Relaxed crystal structures

TaMoS4 (Pm), relaxed in r2SCAN+rVV10:
{"group": "Pm", "cell": {"a": 5.656, "b": 3.261, "c": 6.36, "beta": 107.39}, "sites": [["Ta", "1a", 0, 0, 0], ["Mo", "1b", 0.494, 0.5, 0.9995], ["S", "1a", 0.5747, 0, 0.7479], ["S", "1a", 0.7434, 0, 0.251], ["S", "1b", 0.0794, 0.5, 0.7431], ["S", "1b", 0.2518, 0.5, 0.2556]]}

Ti2TaMo (F-43m), relaxed in r2SCAN+rVV10:
{"group": "F-43m", "cell": {"a": 6.442}, "sites": [["Ti", "4a", 0, 0, 0], ["Ti", "4c", 0.25, 0.25, 0.25], ["Ta", "4b", 0.5, 0.5, 0.5], ["Mo", "4d", 0.75, 0.75, 0.75]]}

TaNb4MoAl2 (P-4m2), relaxed in r2SCAN+rVV10:
{"group": "P-4m2", "cell": {"a": 5.1, "c": 5.19}, "sites": [["Ta", "1a", 0, 0, 0], ["Mo", "1d", 0, 0, 0.5], ["Nb", "4k", 0.2432, 0.5, 0.252], ["Al", "2g", 0, 0.5, 0.7486]]}

TiTaNbMo (F-43m), relaxed in r2SCAN+rVV10:
{"group": "F-43m", "cell": {"a": 6.45}, "sites": [["Ti", "4a", 0, 0, 0], ["Nb", "4c", 0.25, 0.25, 0.25], ["Ta", "4b", 0.5, 0.5, 0.5], ["Mo", "4d", 0.75, 0.75, 0.75]]}

Ti2TaMo (F-43m), no spin, relaxed in r2SCAN+rVV10:
{"group": "F-43m", "cell": {"a": 6.423}, "sites": [["Ti", "4a", 0, 0, 0], ["Ti", "4c", 0.25, 0.25, 0.25], ["Ta", "4b", 0.5, 0.5, 0.5], ["Mo", "4d", 0.75, 0.75, 0.75]]}

TaNb4MoPt2 (P-4m2), relaxed in r2SCAN+rVV10:
{"group": "P-4m2", "cell": {"a": 5.118, "c": 5.14}, "sites": [["Ta", "1a", 0, 0, 0], ["Mo", "1d", 0, 0, 0.5], ["Nb", "4k", 0.2481, 0.5, 0.2617], ["Pt", "2g", 0, 0.5, 0.7693]]}

TiTaNb5Mo (R3m), relaxed in r2SCAN+rVV10:
{"group": "R3m", "cell": {"a": 4.585, "c": 22.885}, "sites": [["Mo", "3a", 0, 0, 0], ["Nb", "3a", 0, 0, 0.1198], ["Nb", "3a", 0, 0, 0.2468], ["Ti", "3a", 0, 0, 0.3701], ["Nb", "3a", 0, 0, 0.4995], ["Ta", "3a", 0, 0, 0.63], ["Nb", "3a", 0, 0, 0.7536], ["Nb", "3a", 0, 0, 0.8784]]}

Ti3TaNb3Mo (R3m), relaxed in r2SCAN+rVV10:
{"group": "R3m", "cell": {"a": 4.561, "c": 22.732}, "sites": [["Mo", "3a", 0, 0, 0], ["Ti", "3a", 0, 0, 0.1186], ["Nb", "3a", 0, 0, 0.2481], ["Ti", "3a", 0, 0, 0.3723], ["Nb", "3a", 0, 0, 0.5005], ["Ti", "3a", 0, 0, 0.6311], ["Nb", "3a", 0, 0, 0.7558], ["Ta", "3a", 0, 0, 0.8795]]}

TaNb4MoSn2 (P-4m2), relaxed in r2SCAN+rVV10:
{"group": "P-4m2", "cell": {"a": 5.234, "c": 5.273}, "sites": [["Ta", "1a", 0, 0, 0], ["Mo", "1d", 0, 0, 0.5], ["Nb", "4k", 0.248, 0.5, 0.25], ["Sn", "2g", 0, 0.5, 0.7484]]}

TiTa4MoSn2 (P-4m2), relaxed in r2SCAN+rVV10:
{"group": "P-4m2", "cell": {"a": 5.255, "c": 5.18}, "sites": [["Ti", "1a", 0, 0, 0], ["Mo", "1d", 0, 0, 0.5], ["Ta", "4k", 0.2523, 0.5, 0.2567], ["Sn", "2g", 0, 0.5, 0.7563]]}

TiTa3Nb3Mo (Pmm2), relaxed in r2SCAN+rVV10:
{"group": "Pmm2", "cell": {"a": 4.619, "b": 4.605, "c": 6.538}, "sites": [["Mo", "1a", 0, 0, 0], ["Nb", "1a", 0, 0, 0.5009], ["Ti", "1b", 0, 0.5, 0.2424], ["Ta", "1b", 0, 0.5, 0.7603], ["Ta", "1c", 0.5, 0, 0.2463], ["Ta", "1c", 0.5, 0, 0.7558], ["Nb", "1d", 0.5, 0.5, 0.0013], ["Nb", "1d", 0.5, 0.5, 0.5032]]}

Ta5MoAu2 (P-4m2), relaxed in r2SCAN+rVV10:
{"group": "P-4m2", "cell": {"a": 5.183, "c": 5.12}, "sites": [["Ta", "1a", 0, 0, 0], ["Mo", "1d", 0, 0, 0.5], ["Ta", "4k", 0.2517, 0.5, 0.2552], ["Au", "2g", 0, 0.5, 0.754]]}
